Relaxed structures from a DFT study of these cases:
- bis(ethylcyclopentadienyl)ruthenium adsorbed on a full inhibitor layer of acetylacetone (enol) (bound by Hacac → C5H7O2* + ½ H2; 2.5 per nm²) on bare Ru(0001)
- the reaction Ru(EtCp)2 → C14H17Ru* + H* (by C-H scission; Ru(EtCp)2 = bis(ethylcyclopentadienyl)ruthenium) at a full inhibitor layer of acetylacetone (enol) (bound by Hacac → C5H7O2* + ½ H2; 2.5 per nm²) on bare Ru(0001)
- the reaction [C5H6O2]H* + Ru(EtCp)2 → [C5H6O2]Ru(EtCp)* + EtCpH (Ru(EtCp)2 = bis(ethylcyclopentadienyl)ruthenium) at a full inhibitor layer of acetylacetone (enol) (bound by Hacac → C5H7O2* + ½ H2; 2.5 per nm²) on bare Ru(0001)
- bis(ethylcyclopentadienyl)ruthenium adsorbed on a full inhibitor layer of acetylacetone (enol) (bound by Hacac → C5H7O2* + ½ H2; 2.5 per nm²), less one molecule per cell, on bare Ru(0001)
- the reaction Ru(EtCp)2 → C14H17Ru* + H* (by C-H scission; Ru(EtCp)2 = bis(ethylcyclopentadienyl)ruthenium) at a full inhibitor layer of acetylacetone (enol) (bound by Hacac → C5H7O2* + ½ H2; 2.5 per nm²), less one molecule per cell, on bare Ru(0001)
- the reaction [C5H6O2]H* + Ru(EtCp)2 → [C5H6O2]Ru(EtCp)* + EtCpH (Ru(EtCp)2 = bis(ethylcyclopentadienyl)ruthenium) at a full inhibitor layer of acetylacetone (enol) (bound by Hacac → C5H7O2* + ½ H2; 2.5 per nm²), less one molecule per cell, on bare Ru(0001)

They can include metastable forms and reference structures, such as a clean host or a free molecule. Learned potentials proposed many of the starting structures, and made any amorphous part.

A slab (C20H28O8Ru100), relaxed in r2SCAN+rVV10 with the first 50 atoms held:
156
Lattice="13.485 0 0 -6.7425 11.6784 0 0 0 27.5" pbc="T T F"
Ru 0 1.557 6
Ru 2.697 1.557 6
Ru 5.394 1.557 6
Ru 8.091 1.557 6
Ru 10.788 1.557 6
Ru -1.349 3.893 6
Ru 1.348 3.893 6
Ru 4.045 3.893 6
Ru 6.742 3.893 6
Ru 9.439 3.893 6
Ru -2.697 6.229 6
Ru 0 6.229 6
Ru 2.697 6.229 6
Ru 5.394 6.229 6
Ru 8.091 6.229 6
Ru -4.046 8.564 6
Ru -1.349 8.564 6
Ru 1.348 8.564 6
Ru 4.045 8.564 6
Ru 6.742 8.564 6
Ru -5.394 10.9 6
Ru -2.697 10.9 6
Ru 0 10.9 6
Ru 2.697 10.9 6
Ru 5.394 10.9 6
Ru 1.348 0.779 8.126
Ru 4.045 0.779 8.126
Ru 6.742 0.779 8.126
Ru 9.439 0.779 8.126
Ru 12.136 0.779 8.126
Ru 0 3.114 8.126
Ru 2.697 3.114 8.126
Ru 5.394 3.114 8.126
Ru 8.091 3.114 8.126
Ru 10.788 3.114 8.126
Ru -1.349 5.45 8.126
Ru 1.348 5.45 8.126
Ru 4.045 5.45 8.126
Ru 6.742 5.45 8.126
Ru 9.439 5.45 8.126
Ru -2.697 7.786 8.126
Ru 0 7.786 8.126
Ru 2.697 7.786 8.126
Ru 5.394 7.786 8.126
Ru 8.091 7.786 8.126
Ru -4.046 10.121 8.126
Ru -1.349 10.121 8.126
Ru 1.348 10.121 8.126
Ru 4.045 10.121 8.126
Ru 6.742 10.121 8.126
Ru 0.001 1.562 10.247
Ru 2.691 1.558 10.241
Ru 5.406 1.559 10.247
Ru 8.087 1.559 10.25
Ru 10.791 1.567 10.235
Ru -1.352 3.889 10.245
Ru 2.706 6.219 10.244
Ru 5.396 6.225 10.241
Ru 1.341 8.568 10.242
Ru -2.691 10.895 10.244
Ru 2.701 10.882 10.224
Ru 5.39 10.899 10.248
Ru 1.359 3.896 10.252
Ru 4.032 3.892 10.256
Ru 6.745 3.894 10.261
Ru 9.44 3.891 10.275
Ru -2.703 6.226 10.254
Ru 0.011 6.219 10.253
Ru 8.094 6.236 10.268
Ru -4.047 8.558 10.255
Ru -1.349 8.572 10.255
Ru 4.048 8.558 10.258
Ru 6.744 8.563 10.279
Ru -5.397 10.901 10.256
Ru 0.003 10.909 10.251
Ru 1.316 0.782 12.309
Ru 4.069 0.792 12.308
Ru 6.747 0.756 12.29
Ru 9.458 0.754 12.295
Ru 12.144 0.773 12.272
Ru 2.726 3.039 12.349
Ru -0.01 3.11 12.275
Ru 5.425 3.104 12.265
Ru -1.335 5.416 12.272
Ru 6.746 5.427 12.283
Ru 9.48 5.435 12.349
Ru -2.646 7.791 12.298
Ru -0.011 7.809 12.265
Ru 2.661 7.831 12.289
Ru 5.371 7.777 12.319
Ru -4.01 10.128 12.286
Ru -1.297 10.145 12.28
Ru 1.329 10.135 12.279
Ru 4.046 10.129 12.27
Ru 6.694 10.135 12.311
Ru 10.797 3.049 12.365
Ru 8.073 3.095 12.362
Ru 4.083 5.401 12.439
Ru 1.297 5.475 12.365
Ru 8.079 7.807 12.399
H 9.642 0.72 14.102
C 10.27 1.726 14.145
H 3.943 0.862 14.184
C 3.505 1.937 14.213
H 6.611 10.604 14.344
O 1.365 0.945 14.425
C 4.768 5.943 14.426
C 2.276 6.366 14.439
O 2.521 7.676 14.386
O -2.751 7.788 14.415
C 8.22 9.082 14.438
C 3.424 5.48 14.515
C 9.773 5.607 14.505
C 0.949 5.866 14.525
C -3.842 7.026 14.457
O 5.005 7.345 14.493
H -3.349 9.156 14.54
O -4.106 9.854 14.452
O 8.26 2.916 14.554
H 6.828 5.244 14.554
H 4.064 7.732 14.563
C 8.351 7.675 14.559
H 11.174 1.414 14.673
H 4.224 2.535 14.773
H -2.738 5.258 14.844
H 0.185 6.6 14.78
C 2.219 1.835 14.852
H 3.248 4.495 14.922
C 9.427 2.555 14.979
H 0.816 4.886 14.974
H 8.939 5.086 14.956
H 7.531 7.133 15.006
C 7.035 9.799 14.995
C 5.866 5.183 15.093
H 5.615 4.124 15.155
H 6.24 9.1 15.234
H 0.102 1.267 15.312
H 7.646 3.522 15.949
H 7.352 10.35 15.887
C 1.854 2.625 15.988
O -0.342 1.765 16.069
H 6.041 5.571 16.103
C 9.846 2.877 16.306
H 2.586 3.283 16.434
C 0.603 2.578 16.536
H 10.839 2.575 16.609
O 7.765 3.801 16.901
C 9.017 3.472 17.211
H -0.661 4.075 17.335
C 0.158 3.429 17.668
H 0.967 4.052 18.04
H -0.228 2.807 18.479
C 9.396 3.804 18.606
H 10.414 3.488 18.823
H 9.312 4.882 18.763
H 8.709 3.323 19.306

A slab (C34H46O8Ru101), relaxed in r2SCAN+rVV10 with the first 50 atoms held:
189
Lattice="13.485 0 0 -6.7425 11.6784 0 0 0 30" pbc="T T F"
Ru 0 1.557 6
Ru 2.697 1.557 6
Ru 5.394 1.557 6
Ru 8.091 1.557 6
Ru 10.788 1.557 6
Ru -1.349 3.893 6
Ru 1.348 3.893 6
Ru 4.045 3.893 6
Ru 6.742 3.893 6
Ru 9.439 3.893 6
Ru -2.697 6.229 6
Ru 0 6.229 6
Ru 2.697 6.229 6
Ru 5.394 6.229 6
Ru 8.091 6.229 6
Ru -4.046 8.564 6
Ru -1.349 8.564 6
Ru 1.348 8.564 6
Ru 4.045 8.564 6
Ru 6.742 8.564 6
Ru -5.394 10.9 6
Ru -2.697 10.9 6
Ru 0 10.9 6
Ru 2.697 10.9 6
Ru 5.394 10.9 6
Ru 1.348 0.779 8.126
Ru 4.045 0.779 8.126
Ru 6.742 0.779 8.126
Ru 9.439 0.779 8.126
Ru 12.136 0.779 8.126
Ru 0 3.114 8.126
Ru 2.697 3.114 8.126
Ru 5.394 3.114 8.126
Ru 8.091 3.114 8.126
Ru 10.788 3.114 8.126
Ru -1.349 5.45 8.126
Ru 1.348 5.45 8.126
Ru 4.045 5.45 8.126
Ru 6.742 5.45 8.126
Ru 9.439 5.45 8.126
Ru -2.697 7.786 8.126
Ru 0 7.786 8.126
Ru 2.697 7.786 8.126
Ru 5.394 7.786 8.126
Ru 8.091 7.786 8.126
Ru -4.046 10.121 8.126
Ru -1.349 10.121 8.126
Ru 1.348 10.121 8.126
Ru 4.045 10.121 8.126
Ru 6.742 10.121 8.126
Ru 2.689 1.556 10.25
Ru 1.355 3.896 10.244
Ru 4.044 3.895 10.245
Ru -2.703 6.229 10.248
Ru 2.709 6.225 10.248
Ru 5.394 6.226 10.235
Ru -1.352 8.566 10.25
Ru -2.707 10.905 10.216
Ru 0.009 10.917 10.246
Ru 2.71 10.906 10.228
Ru 8.102 1.549 10.266
Ru -0.003 1.556 10.256
Ru 5.392 1.564 10.253
Ru 10.783 1.552 10.254
Ru -1.343 3.896 10.253
Ru 6.745 3.89 10.251
Ru 9.439 3.894 10.251
Ru 0.009 6.222 10.259
Ru 8.088 6.236 10.261
Ru -4.054 8.551 10.259
Ru 1.352 8.574 10.25
Ru 4.044 8.557 10.277
Ru 6.742 8.568 10.273
Ru -5.404 10.901 10.253
Ru 5.385 10.906 10.253
Ru 1.326 0.788 12.346
Ru 6.705 0.783 12.308
Ru 12.158 0.761 12.296
Ru -0.006 3.111 12.277
Ru 2.705 3.116 12.268
Ru 5.388 3.111 12.267
Ru 8.09 3.11 12.322
Ru 10.837 3.105 12.274
Ru -1.331 5.43 12.274
Ru 6.743 5.417 12.272
Ru 9.465 5.426 12.332
Ru -2.667 7.781 12.305
Ru -0.011 7.796 12.254
Ru 2.676 7.812 12.306
Ru 5.395 7.793 12.328
Ru -4.037 10.131 12.279
Ru -1.366 10.134 12.253
Ru 1.307 10.102 12.327
Ru 4.084 10.136 12.291
Ru 6.694 10.143 12.291
Ru 4.016 0.795 12.354
Ru 4.093 5.383 12.441
Ru 1.301 5.463 12.371
Ru 8.091 7.825 12.357
Ru 9.503 0.809 12.47
C -3.005 11.18 14.076
H -3.761 10.345 14.205
O 6.802 0.624 14.432
O 1.805 0.873 14.411
C 4.818 5.841 14.43
C -3.826 6.986 14.415
O 2.584 7.577 14.408
O -2.703 7.666 14.364
C 3.142 0.763 14.501
C 9.426 1.736 14.46
O 8.318 2.631 14.525
H 6.885 5.136 14.545
C 3.469 5.375 14.52
C 9.714 5.554 14.481
C 2.327 6.267 14.455
O 5.059 7.241 14.53
H 7.467 7.185 14.527
C 0.88 10.05 14.49
C 1.092 11.457 14.465
C 9.167 0.335 14.567
H 7.524 2.004 14.592
C 0.994 5.785 14.553
H 4.117 7.626 14.591
C 8.409 7.744 14.556
H -2.063 10.892 14.553
H 11.031 3.201 14.678
H -2.784 5.204 14.779
H 0.242 6.528 14.814
H -0.126 9.725 14.758
H 3.298 4.373 14.89
H 1.667 9.43 14.903
H 0.855 4.807 15.002
H 8.901 5.03 14.977
H 3.2 11.373 14.975
H 5.662 3.993 15.092
C 5.92 5.054 15.074
H 11.427 1.564 15.189
C 10.625 2.303 15.161
H 6.258 9.103 15.266
H 7.29 10.534 15.326
C 3.821 1.649 15.423
H 1.52 2.08 15.436
H 4.892 1.531 15.529
C 8.347 8.733 15.588
C 7.111 9.546 15.777
H 6.09 5.413 16.099
H 10.343 2.584 16.185
O 1.821 2.682 16.181
C 3.155 2.498 16.251
O -4.139 8.874 16.356
H -2.405 11.054 16.608
H -2.107 7.127 16.66
H 6.91 9.689 16.841
H 8.637 6.74 16.993
H 1.776 0.1 17.059
H -1.025 4.937 17.075
H 10.71 4.772 17.201
H 3.575 4.331 17.265
H 4.874 3.117 17.358
C 3.795 3.263 17.352
C -2.875 11.126 17.574
C -1.898 5.23 17.661
C -2.041 6.756 17.689
C -4.254 11.48 17.812
H 6.702 0.541 17.972
C 8.82 6.747 18.066
H -1.154 7.209 18.141
H -0.513 9.781 18.17
H 3.387 2.927 18.312
H 8.616 5.729 18.436
C -3.258 7.194 18.427
Ru -3.943 9.396 18.413
H -1.787 4.821 18.668
C 8.056 7.802 18.838
H 6.983 7.935 18.782
C -2.257 10.805 18.799
C 6.807 0.034 18.933
C -0.815 10.46 18.973
H 1.115 11.452 19.064
C -4.492 11.372 19.202
H 6.525 0.738 19.719
C -3.303 7.773 19.708
H -5.423 11.578 19.707
C -3.272 10.923 19.813
H -0.672 9.926 19.917
C -4.664 8.15 19.982
H -2.453 7.963 20.35
H 8.461 8.617 20.888
H -3.124 10.736 20.867

A slab (C27H36O8Ru101), relaxed in r2SCAN+rVV10 with the first 50 atoms held:
172
Lattice="13.485 0 0 -6.7425 11.6784 0 0 0 30" pbc="T T F"
Ru 0 1.557 6
Ru 2.697 1.557 6
Ru 5.394 1.557 6
Ru 8.091 1.557 6
Ru 10.788 1.557 6
Ru -1.349 3.893 6
Ru 1.348 3.893 6
Ru 4.045 3.893 6
Ru 6.742 3.893 6
Ru 9.439 3.893 6
Ru -2.697 6.229 6
Ru 0 6.229 6
Ru 2.697 6.229 6
Ru 5.394 6.229 6
Ru 8.091 6.229 6
Ru -4.046 8.564 6
Ru -1.349 8.564 6
Ru 1.348 8.564 6
Ru 4.045 8.564 6
Ru 6.742 8.564 6
Ru -5.394 10.9 6
Ru -2.697 10.9 6
Ru 0 10.9 6
Ru 2.697 10.9 6
Ru 5.394 10.9 6
Ru 1.348 0.779 8.126
Ru 4.045 0.779 8.126
Ru 6.742 0.779 8.126
Ru 9.439 0.779 8.126
Ru 12.136 0.779 8.126
Ru 0 3.114 8.126
Ru 2.697 3.114 8.126
Ru 5.394 3.114 8.126
Ru 8.091 3.114 8.126
Ru 10.788 3.114 8.126
Ru -1.349 5.45 8.126
Ru 1.348 5.45 8.126
Ru 4.045 5.45 8.126
Ru 6.742 5.45 8.126
Ru 9.439 5.45 8.126
Ru -2.697 7.786 8.126
Ru 0 7.786 8.126
Ru 2.697 7.786 8.126
Ru 5.394 7.786 8.126
Ru 8.091 7.786 8.126
Ru -4.046 10.121 8.126
Ru -1.349 10.121 8.126
Ru 1.348 10.121 8.126
Ru 4.045 10.121 8.126
Ru 6.742 10.121 8.126
Ru 1.354 3.895 10.245
Ru 4.043 3.892 10.245
Ru 2.709 6.224 10.247
Ru 5.391 6.226 10.24
Ru -4.055 8.537 10.245
Ru -5.414 10.903 10.233
Ru -2.697 10.907 10.193
Ru 0.011 10.918 10.247
Ru 2.71 10.908 10.231
Ru -0.003 1.56 10.254
Ru 2.692 1.555 10.256
Ru 5.395 1.564 10.255
Ru 8.103 1.552 10.265
Ru 10.785 1.554 10.257
Ru -1.342 3.896 10.255
Ru 6.746 3.892 10.25
Ru 9.44 3.9 10.258
Ru -2.703 6.226 10.256
Ru 0.008 6.223 10.261
Ru 8.089 6.236 10.27
Ru -1.351 8.565 10.253
Ru 1.352 8.573 10.25
Ru 4.045 8.555 10.281
Ru 6.743 8.563 10.28
Ru 5.385 10.907 10.253
Ru -4.045 10.123 12.217
Ru 1.339 0.767 12.346
Ru 6.715 0.783 12.312
Ru 12.164 0.761 12.294
Ru 0.006 3.101 12.281
Ru 2.701 3.108 12.275
Ru 5.388 3.105 12.269
Ru 8.086 3.12 12.32
Ru 10.84 3.113 12.285
Ru -1.332 5.434 12.278
Ru 6.743 5.423 12.275
Ru -2.673 7.789 12.316
Ru -0.013 7.801 12.257
Ru 2.671 7.804 12.309
Ru 5.391 7.786 12.337
Ru -1.359 10.139 12.254
Ru 1.32 10.101 12.322
Ru 4.085 10.134 12.293
Ru 6.695 10.142 12.287
Ru 4.026 0.819 12.362
Ru 4.088 5.371 12.442
Ru 1.297 5.457 12.37
Ru 9.456 5.452 12.352
Ru 8.086 7.83 12.379
Ru 9.505 0.811 12.463
C -2.92 11.015 13.894
H -3.655 10.125 14.001
O 1.845 0.6 14.394
O 6.836 0.622 14.437
C 9.427 1.803 14.447
C 4.792 5.797 14.437
O 2.546 7.521 14.407
O -2.753 7.816 14.401
H -2.007 10.67 14.412
C 3.168 0.46 14.542
O 8.298 2.664 14.51
C 3.445 5.322 14.52
C 9.656 5.711 14.503
C 2.297 6.208 14.453
C -3.878 7.16 14.496
O 5.023 7.198 14.541
C 0.986 10.07 14.485
C 1.15 11.485 14.464
C 9.209 0.398 14.576
H 7.52 2.016 14.586
H 11.01 3.309 14.559
H 6.864 5.123 14.567
C 0.968 5.719 14.557
H 4.08 7.576 14.596
C 8.346 7.877 14.679
H -2.848 5.364 14.827
H 0.211 6.452 14.828
H 7.468 7.251 14.817
H 0.001 9.711 14.782
H 3.275 4.317 14.896
H 1.803 9.487 14.894
H 0.831 4.733 14.991
H 8.844 5.194 15.007
H 3.259 11.461 14.988
C 10.621 2.43 15.099
H 5.655 3.949 15.083
C 5.895 5.015 15.084
H 11.437 1.71 15.174
H 6.734 10.565 15.167
C -5.254 9.1 15.438
H 6.073 8.945 15.491
H 1.458 1.506 15.578
C 6.868 9.64 15.745
C 3.726 0.984 15.78
H 4.808 1.003 15.861
O -4.261 9.739 15.884
H 10.34 2.785 16.099
H 6.045 5.36 16.116
O 1.663 2.002 16.441
C 2.973 1.776 16.663
H 6.827 9.915 16.804
H -0.333 11.396 16.961
H 3.509 3.753 17.143
H -1.209 9.04 17.322
H 0.939 10.27 17.414
Ru -3.742 11.187 17.354
C 3.59 2.761 17.599
H 4.644 2.547 17.763
C 0.031 10.757 17.768
C -1.014 9.72 18.159
H -3.705 8.55 18.484
H 3.066 2.804 18.555
C -2.313 10.304 18.609
H 0.298 11.39 18.617
C -3.549 9.577 18.783
H -0.626 9.093 18.972
C -2.561 11.659 19.04
H 4.915 0.77 19.078
C -4.549 10.472 19.226
C 2.796 0.094 19.373
H -5.589 10.237 19.395
H 2.285 0.985 19.705

A slab (C29H39O6Ru101), relaxed in r2SCAN+rVV10 with the first 50 atoms held:
175
Lattice="13.485 0 0 -6.7425 11.6784 0 0 0 27.5" pbc="T T F"
Ru 0 1.557 6
Ru 2.697 1.557 6
Ru 5.394 1.557 6
Ru 8.091 1.557 6
Ru 10.788 1.557 6
Ru -1.349 3.893 6
Ru 1.348 3.893 6
Ru 4.045 3.893 6
Ru 6.742 3.893 6
Ru 9.439 3.893 6
Ru -2.697 6.229 6
Ru 0 6.229 6
Ru 2.697 6.229 6
Ru 5.394 6.229 6
Ru 8.091 6.229 6
Ru -4.046 8.564 6
Ru -1.349 8.564 6
Ru 1.348 8.564 6
Ru 4.045 8.564 6
Ru 6.742 8.564 6
Ru -5.394 10.9 6
Ru -2.697 10.9 6
Ru 0 10.9 6
Ru 2.697 10.9 6
Ru 5.394 10.9 6
Ru 1.348 0.779 8.126
Ru 4.045 0.779 8.126
Ru 6.742 0.779 8.126
Ru 9.439 0.779 8.126
Ru 12.136 0.779 8.126
Ru 0 3.114 8.126
Ru 2.697 3.114 8.126
Ru 5.394 3.114 8.126
Ru 8.091 3.114 8.126
Ru 10.788 3.114 8.126
Ru -1.349 5.45 8.126
Ru 1.348 5.45 8.126
Ru 4.045 5.45 8.126
Ru 6.742 5.45 8.126
Ru 9.439 5.45 8.126
Ru -2.697 7.786 8.126
Ru 0 7.786 8.126
Ru 2.697 7.786 8.126
Ru 5.394 7.786 8.126
Ru 8.091 7.786 8.126
Ru -4.046 10.121 8.126
Ru -1.349 10.121 8.126
Ru 1.348 10.121 8.126
Ru 4.045 10.121 8.126
Ru 6.742 10.121 8.126
Ru 2.693 1.55 10.247
Ru 5.39 1.563 10.247
Ru 1.353 3.897 10.237
Ru 4.042 3.898 10.248
Ru 2.709 6.22 10.249
Ru 5.396 6.224 10.239
Ru -1.354 8.568 10.248
Ru 1.351 8.573 10.247
Ru 0.011 10.913 10.241
Ru 2.714 10.905 10.225
Ru 0.003 1.554 10.25
Ru 8.099 1.552 10.261
Ru 10.785 1.552 10.251
Ru -1.345 3.892 10.25
Ru 6.747 3.895 10.252
Ru 9.438 3.899 10.256
Ru -2.71 6.229 10.251
Ru 0.009 6.217 10.259
Ru 8.091 6.242 10.263
Ru -4.053 8.561 10.259
Ru 4.045 8.559 10.272
Ru 6.746 8.568 10.277
Ru -5.399 10.902 10.257
Ru -2.705 10.904 10.251
Ru 5.382 10.904 10.257
Ru 1.333 0.795 12.291
Ru 4.022 0.807 12.282
Ru 6.688 0.784 12.291
Ru 12.165 0.773 12.291
Ru -0.001 3.093 12.281
Ru 2.709 3.08 12.276
Ru 5.374 3.1 12.268
Ru 8.087 3.11 12.322
Ru 10.838 3.104 12.277
Ru -1.333 5.431 12.273
Ru 6.747 5.424 12.282
Ru -2.654 7.779 12.296
Ru -0.011 7.785 12.252
Ru 2.678 7.813 12.3
Ru 5.382 7.777 12.323
Ru -1.352 10.139 12.262
Ru 1.303 10.103 12.315
Ru 4.072 10.134 12.29
Ru -4.034 10.154 12.317
Ru 6.695 10.157 12.303
Ru 9.477 5.424 12.353
Ru 1.303 5.459 12.363
Ru 8.069 7.828 12.424
Ru 9.494 0.805 12.469
Ru 4.088 5.376 12.462
O 6.751 0.65 14.394
C 4.834 5.853 14.441
O 2.601 7.602 14.403
O -2.748 7.719 14.414
C 0.736 10.057 14.437
C 1.014 11.457 14.436
C 9.375 1.706 14.466
O 8.282 2.618 14.512
H 6.887 5.089 14.535
C 9.8 5.532 14.518
C 1.012 5.81 14.527
C 2.349 6.291 14.451
C -3.839 6.951 14.466
O 5.076 7.255 14.512
C 8.216 9.009 14.476
O -4.108 9.791 14.486
C 9.099 0.306 14.561
H 7.476 2.002 14.578
H 2.272 2.777 14.59
C 3.486 5.397 14.554
H 4.136 7.641 14.588
C 8.357 7.6 14.575
H -3.352 9.099 14.555
H 10.993 3.144 14.669
H -0.304 9.813 14.678
H 6.87 10.699 14.668
H -2.687 5.234 14.836
H 0.261 6.555 14.787
H 4.049 0.275 14.892
H 1.462 9.386 14.885
H 3.311 4.427 15.008
H 0.869 4.846 15.008
H 9.006 4.958 14.987
H 7.536 7.05 15.012
H 3.114 11.333 14.986
C 5.931 5.062 15.088
H 6.183 9.114 15.144
C 7.081 9.724 15.135
H 11.357 1.506 15.215
C 10.573 2.261 15.171
H 5.643 4.011 15.154
C 1.866 2.163 15.387
H -0.272 2.806 15.438
H 4.616 1.707 15.709
C 0.514 2.185 15.841
C 4.017 0.804 15.863
C 2.599 1.186 16.128
H 6.133 5.45 16.095
H 10.293 2.57 16.187
H 7.381 9.952 16.165
H -1.054 11.402 16.693
H -0.97 4.522 16.841
C 0.4 1.226 16.893
C -2.098 11.604 16.932
H -2.619 10.646 17.006
C 1.685 0.617 17.071
H 1.89 5.664 17.15
H -0.481 6.17 17.231
H -0.495 0.997 17.453
Ru 1.833 2.755 17.476
H 4.232 4.427 17.637
C -1.002 5.291 17.616
H -2.044 5.572 17.78
H -4.819 11.533 17.796
H 4.6 0.411 17.91
C 2.054 4.89 17.885
C 3.298 4.234 18.142
C 1.062 4.347 18.765
C -0.365 4.781 18.903
C 3.086 3.284 19.185
H -0.945 3.941 19.297
H 3.831 2.626 19.607
C 1.712 3.353 19.567
H -0.416 5.569 19.665
H 1.234 2.757 20.33

A slab (C29H39O6Ru101), relaxed in r2SCAN+rVV10 with the first 50 atoms held:
175
Lattice="13.485 0 0 -6.7425 11.6784 0 0 0 27.5" pbc="T T F"
Ru 0 1.557 6
Ru 2.697 1.557 6
Ru 5.394 1.557 6
Ru 8.091 1.557 6
Ru 10.788 1.557 6
Ru -1.349 3.893 6
Ru 1.348 3.893 6
Ru 4.045 3.893 6
Ru 6.742 3.893 6
Ru 9.439 3.893 6
Ru -2.697 6.229 6
Ru 0 6.229 6
Ru 2.697 6.229 6
Ru 5.394 6.229 6
Ru 8.091 6.229 6
Ru -4.046 8.564 6
Ru -1.349 8.564 6
Ru 1.348 8.564 6
Ru 4.045 8.564 6
Ru 6.742 8.564 6
Ru -5.394 10.9 6
Ru -2.697 10.9 6
Ru 0 10.9 6
Ru 2.697 10.9 6
Ru 5.394 10.9 6
Ru 1.348 0.779 8.126
Ru 4.045 0.779 8.126
Ru 6.742 0.779 8.126
Ru 9.439 0.779 8.126
Ru 12.136 0.779 8.126
Ru 0 3.114 8.126
Ru 2.697 3.114 8.126
Ru 5.394 3.114 8.126
Ru 8.091 3.114 8.126
Ru 10.788 3.114 8.126
Ru -1.349 5.45 8.126
Ru 1.348 5.45 8.126
Ru 4.045 5.45 8.126
Ru 6.742 5.45 8.126
Ru 9.439 5.45 8.126
Ru -2.697 7.786 8.126
Ru 0 7.786 8.126
Ru 2.697 7.786 8.126
Ru 5.394 7.786 8.126
Ru 8.091 7.786 8.126
Ru -4.046 10.121 8.126
Ru -1.349 10.121 8.126
Ru 1.348 10.121 8.126
Ru 4.045 10.121 8.126
Ru 6.742 10.121 8.126
Ru 5.39 1.561 10.248
Ru -1.345 3.893 10.247
Ru 1.354 3.896 10.238
Ru 4.043 3.896 10.242
Ru 6.748 3.894 10.249
Ru 2.707 6.22 10.244
Ru 5.395 6.226 10.239
Ru -1.354 8.569 10.248
Ru 1.351 8.573 10.247
Ru -2.703 10.904 10.247
Ru 0.012 10.912 10.243
Ru 2.714 10.904 10.228
Ru 0.003 1.553 10.253
Ru 2.692 1.552 10.253
Ru 8.099 1.552 10.26
Ru 10.788 1.552 10.254
Ru 9.439 3.898 10.257
Ru -2.709 6.228 10.252
Ru 0.007 6.218 10.257
Ru 8.092 6.24 10.263
Ru -4.052 8.56 10.256
Ru 4.045 8.558 10.273
Ru 6.742 8.566 10.284
Ru -5.399 10.9 10.255
Ru 5.383 10.904 10.26
Ru 1.339 0.808 12.295
Ru 4.021 0.81 12.28
Ru 6.69 0.781 12.294
Ru 12.163 0.777 12.291
Ru 0.013 3.087 12.284
Ru 2.705 3.072 12.28
Ru 5.372 3.093 12.267
Ru 8.087 3.111 12.32
Ru 10.841 3.107 12.28
Ru -1.332 5.433 12.272
Ru 6.745 5.422 12.278
Ru -2.655 7.782 12.299
Ru -0.013 7.789 12.252
Ru 2.673 7.807 12.302
Ru 5.371 7.766 12.33
Ru -1.356 10.14 12.262
Ru 1.307 10.101 12.317
Ru 4.063 10.13 12.291
Ru -4.029 10.154 12.31
Ru 6.695 10.156 12.324
Ru 4.088 5.371 12.437
Ru 9.476 5.427 12.355
Ru 1.3 5.455 12.357
Ru 8.068 7.811 12.406
Ru 9.496 0.805 12.464
O 6.778 0.657 14.395
C 4.789 5.798 14.44
C 2.301 6.237 14.434
O 2.56 7.549 14.398
O -2.78 7.739 14.42
H 6.69 10.635 14.402
C 1.049 11.474 14.443
C 9.391 1.737 14.455
O 8.289 2.635 14.504
C 3.438 5.337 14.519
C 9.772 5.551 14.524
C 0.963 5.762 14.521
C -3.87 6.969 14.467
O 5.034 7.198 14.532
C 8.191 9.026 14.452
O -4.135 9.803 14.47
C 0.79 10.071 14.45
C 9.13 0.336 14.565
H 7.489 2.007 14.576
H 11.017 3.187 14.608
H 6.848 5.07 14.554
H 4.094 7.585 14.599
C 8.324 7.618 14.567
H -3.379 9.105 14.55
H -0.241 9.811 14.705
H 0.215 6.509 14.786
H 3.251 4.341 14.914
H -2.718 5.256 14.854
H 1.533 9.416 14.894
H 0.808 4.786 14.969
H 8.973 4.977 14.985
H 7.496 7.07 14.996
C 7.018 9.756 15.011
H 3.152 11.373 14.991
H 2.653 1.397 15.068
C 10.594 2.316 15.133
H 5.614 3.942 15.105
C 5.882 5.001 15.084
H 11.382 1.565 15.198
H 0.175 2.41 15.168
H 6.177 9.087 15.165
H -2.28 11.6 15.492
C 1.938 1.221 15.863
C 0.618 1.767 15.919
H 7.316 10.224 15.957
H 10.318 2.659 16.138
H 6.053 5.356 16.109
C 4.597 0.017 16.573
H 4.829 1.065 16.78
H -1.278 11.093 16.849
H 1.856 5.301 16.935
C 2.144 0.401 17.018
H -0.983 4.193 17.027
C -0.009 1.285 17.111
H -0.483 5.88 17.141
H -3.611 10.209 17.072
H 4.192 4.014 17.326
C -3.389 11.254 17.328
H 12.476 1.513 17.447
Ru 1.734 2.456 17.663
C 2.073 4.619 17.741
C -0.968 5.067 17.684
C 0.935 0.448 17.789
C 3.313 3.938 17.949
H -1.997 5.372 17.882
H -3.213 11.272 18.408
H -5.973 11.612 18.725
C 1.166 4.244 18.783
C -0.232 4.746 18.981
C 3.186 3.141 19.128
H 3.948 2.505 19.552
C 1.864 3.331 19.64
H -0.79 3.998 19.551
H -0.198 5.646 19.608
H 1.45 2.86 20.52
